Relaxed surfaces of H7Ni8 (Fm-3m)

Miller indices refer to the conventional cell with roughly a = 7.3 Å. A slab's termination, or an adsorbate's site, needn't be the most stable one. Unless it was free, the lattice is the bulk crystal's, which may come from another functional.

A (111) slab (14 H and 16 Ni atoms), relaxed in RPBE with the first 17 atoms held:
30
Lattice="5.275 0 0 -2.6375 4.5683 0 0 0 22.5941" pbc="T T F"
H 0.023 0.013 6.019
H 3.904 2.254 5.981
Ni 3.966 0.774 6.817
Ni -0.031 3.028 6.846
Ni 2.653 3.048 6.817
Ni 1.339 0.773 6.856
H 1.281 3.785 7.706
H 0.042 1.537 7.83
H -1.285 3.836 7.83
Ni 0 0 8.97
Ni 2.638 0.009 8.964
Ni 1.327 2.279 8.964
Ni 3.948 2.279 8.964
H 1.319 0.761 10.047
H 3.956 0.761 10.047
H 0 3.046 10.047
H 2.638 3.046 10.047
Ni 0.004 1.514 11.099
Ni 2.638 1.523 11.132
Ni -1.325 3.815 11.099
Ni 1.326 3.811 11.133
H 3.943 2.276 12.247
H 2.689 0.021 12.359
H 1.363 2.318 12.359
Ni 4.019 0.766 13.211
Ni 2.673 3.097 13.211
Ni 1.301 0.751 13.261
Ni -0.015 3.037 13.27
H 0.016 1.508 14.099
H -1.324 3.828 14.099

A (111) slab with H added as an adsorbate (15 H and 16 Ni atoms), relaxed in RPBE with the first 17 atoms held:
31
Lattice="5.275 0 0 -2.6375 4.5683 0 0 0 22.5941" pbc="T T F"
H 0.011 1.505 5.983
H -1.329 3.825 5.983
Ni 1.298 0.75 6.819
Ni -0.018 3.035 6.808
Ni 4.01 0.762 6.871
Ni 2.665 3.092 6.871
H 2.682 0.017 7.728
H 1.356 2.314 7.728
H 3.939 2.274 7.836
Ni 0 1.513 8.964
Ni 2.638 1.523 8.97
Ni -1.327 3.812 8.964
Ni 1.327 3.812 8.964
H 1.319 0.761 10.047
H 3.956 0.761 10.047
H 0 3.046 10.047
H 2.638 3.046 10.047
Ni 2.636 0.01 11.111
Ni 1.323 2.278 11.144
Ni 3.946 2.275 11.114
Ni 2.636 4.566 11.108
H -1.32 3.806 12.203
H 0.045 1.546 12.281
H 1.321 3.749 12.276
Ni 1.334 0.747 13.261
Ni 3.956 0.758 13.306
Ni 2.655 3.032 13.255
Ni -0.028 3.058 13.266
H 2.64 0.028 14.093
H 3.929 2.262 14.096
H -2.625 4.555 14.073

A (111) slab with H added as an adsorbate (15 H and 16 Ni atoms), relaxed in RPBE with the first 17 atoms held:
31
Lattice="5.275 0 0 -2.6375 4.5683 0 0 0 22.5941" pbc="T T F"
H 0.011 1.505 5.983
H -1.329 3.825 5.983
Ni 1.298 0.75 6.819
Ni -0.018 3.035 6.808
Ni 4.01 0.762 6.871
Ni 2.665 3.092 6.871
H 2.682 0.017 7.728
H 1.356 2.314 7.728
H 3.939 2.274 7.836
Ni 0 1.513 8.964
Ni 2.638 1.523 8.97
Ni -1.327 3.812 8.964
Ni 1.327 3.812 8.964
H 1.319 0.761 10.047
H 3.956 0.761 10.047
H 0 3.046 10.047
H 2.638 3.046 10.047
Ni 2.637 0.013 11.122
Ni 1.329 2.277 11.122
Ni 3.945 2.278 11.101
Ni 2.624 4.56 11.123
H 0.007 1.54 12.238
H -1.3 3.804 12.238
H 1.31 3.802 12.339
Ni 1.264 0.73 13.225
Ni -0.006 3.042 13.195
Ni 3.932 0.794 13.332
Ni 2.654 3.008 13.332
H 2.46 1.421 14.065
H -1.188 2.36 14.116
H 2.606 4.55 14.114
